Relaxed structures: In0.8125Ga0.1875As0.0625P0.9375/InP on InP(110)

Each layer is strained to the substrate's lattice, and an alloy is one quasirandom cell.

Bulk In0.8125Ga0.1875As0.0625P0.9375, strained in its (110) plane (1 As, 3 Ga, 13 In and 15 P atoms), relaxed in r2SCAN+rVV10:
32
Lattice="8.3226 0 0 0 11.77 0 0 0 8.1558" pbc="T T T"
As 2.183 4.546 1.035
P 2.081 10.336 1.032
P 6.145 4.421 1.115
Ga 4.249 5.92 1.062
In 8.246 5.909 1.056
P 6.241 10.216 1.117
In 4.2 11.758 1.059
In 8.283 11.763 1.056
P 8.206 1.588 3.049
Ga 6.217 2.971 3.044
P 4.273 7.377 2.975
In 2.1 8.793 3.041
Ga 6.229 8.804 3.044
P 4.268 1.562 3.063
In 2.091 2.928 3.075
P 8.215 7.464 3.064
P 6.24 4.335 5.001
P 6.227 10.19 4.995
P 2.077 4.452 5.09
In 4.198 5.871 5.065
In 8.281 5.874 5.056
P 2.088 10.306 5.087
In 4.202 11.745 5.056
In 8.275 11.751 5.055
P 4.178 1.441 7.131
P 8.304 1.468 7.139
In 2.096 2.927 7.123
P 8.314 7.348 7.125
In 6.229 8.794 7.145
In 6.223 2.953 7.153
P 4.189 7.26 7.229
In 2.107 8.79 7.157

A superlattice of the two layers (2 As, 6 Ga, 58 In and 62 P atoms), relaxed in r2SCAN:
128
Lattice="8.3226 0 0 0 11.77 0 0 0 32.9569" pbc="T T T"
In 4.205 0.002 1.034
In 8.284 0.008 1.04
As 2.187 4.563 1.008
In 8.247 5.922 1.033
P 2.084 10.353 1.012
P 6.148 4.433 1.117
Ga 4.257 5.93 1.064
P 6.245 10.229 1.115
P 4.271 1.574 3.043
P 8.208 1.601 3.034
Ga 6.22 2.983 3.039
P 4.276 7.393 2.967
P 8.218 7.476 3.045
In 2.101 8.809 3.022
Ga 6.233 8.82 3.038
In 2.092 2.942 3.05
P 6.241 4.35 4.991
In 4.198 5.882 5.049
In 8.285 5.887 5.04
P 6.229 10.207 4.984
In 4.201 11.76 5.04
In 8.279 11.765 5.04
P 2.079 4.461 5.071
P 2.09 10.319 5.07
P 4.177 1.453 7.118
P 8.304 1.482 7.122
In 2.095 2.94 7.112
In 6.223 2.964 7.139
P 8.314 7.359 7.113
In 2.105 8.804 7.139
In 6.23 8.807 7.128
P 4.187 7.276 7.206
In 4.197 0.003 9.206
In 8.284 0.009 9.196
P 6.143 4.437 9.25
As 2.184 4.556 9.186
Ga 4.249 5.933 9.187
In 8.248 5.92 9.201
P 2.079 10.347 9.172
P 6.242 10.233 9.252
P 4.273 7.39 11.09
P 4.267 1.575 11.214
P 8.202 1.611 11.184
In 2.089 2.945 11.237
Ga 6.213 2.988 11.178
P 8.213 7.473 11.216
In 2.098 8.803 11.18
Ga 6.228 8.818 11.173
P 6.236 4.341 13.136
P 6.229 10.208 13.118
In 4.195 5.882 13.168
In 8.276 5.885 13.215
P 2.078 10.335 13.213
In 4.199 11.762 13.215
In 8.271 11.766 13.178
P 2.074 4.463 13.264
P 8.314 1.445 15.281
P 4.16 1.455 15.3
In 2.074 2.929 15.298
In 6.239 2.924 15.268
P 4.16 7.345 15.263
P 8.315 7.347 15.3
In 2.076 8.826 15.276
In 6.238 8.816 15.266
P 6.238 4.404 17.347
P 6.237 10.287 17.35
P 2.076 4.397 17.379
In 4.154 5.875 17.353
In 8.322 5.873 17.374
P 2.078 10.28 17.371
In 4.155 11.756 17.377
In 8.321 11.755 17.368
P 8.319 1.458 19.447
In 6.239 2.933 19.435
P 4.16 7.34 19.442
In 6.238 8.815 19.435
P 4.16 1.459 19.452
In 2.079 2.928 19.457
P 8.319 7.344 19.451
In 2.079 8.811 19.451
P 2.079 4.404 21.531
P 6.24 4.399 21.523
In 4.162 5.873 21.53
In 8.319 5.872 21.529
P 2.08 10.285 21.53
P 6.24 10.281 21.523
In 4.162 11.755 21.529
In 8.319 11.756 21.528
P 4.162 1.458 23.606
P 8.321 1.457 23.61
In 2.081 2.929 23.606
In 6.241 2.931 23.609
P 4.162 7.339 23.619
P 8.321 7.344 23.607
In 2.081 8.812 23.611
In 6.241 8.813 23.608
P 2.081 4.404 25.681
P 6.243 4.398 25.696
In 4.164 5.874 25.71
In 8.322 5.872 25.684
P 2.083 10.286 25.69
P 6.242 10.282 25.692
In -0.001 11.754 25.691
In 4.164 11.755 25.683
P 0.003 1.448 27.777
P 4.164 1.457 27.76
In 2.082 2.925 27.751
In 6.246 2.925 27.78
P 0.003 7.348 27.758
P 4.163 7.344 27.801
In 2.083 8.818 27.772
In 6.244 8.816 27.78
P 2.085 4.403 29.819
In 0.006 5.875 29.833
In 4.165 11.752 29.834
P 6.247 4.409 29.856
In 4.164 5.874 29.892
P 2.091 10.27 29.866
P 6.242 10.282 29.869
In 0.005 11.756 29.868
P 4.178 1.458 31.903
P 8.312 1.495 31.93
In 2.103 2.939 31.897
P 8.32 7.359 31.897
In 6.231 8.804 31.949
In 6.226 2.97 31.957
P 4.188 7.271 32.041
In 2.111 8.791 31.952
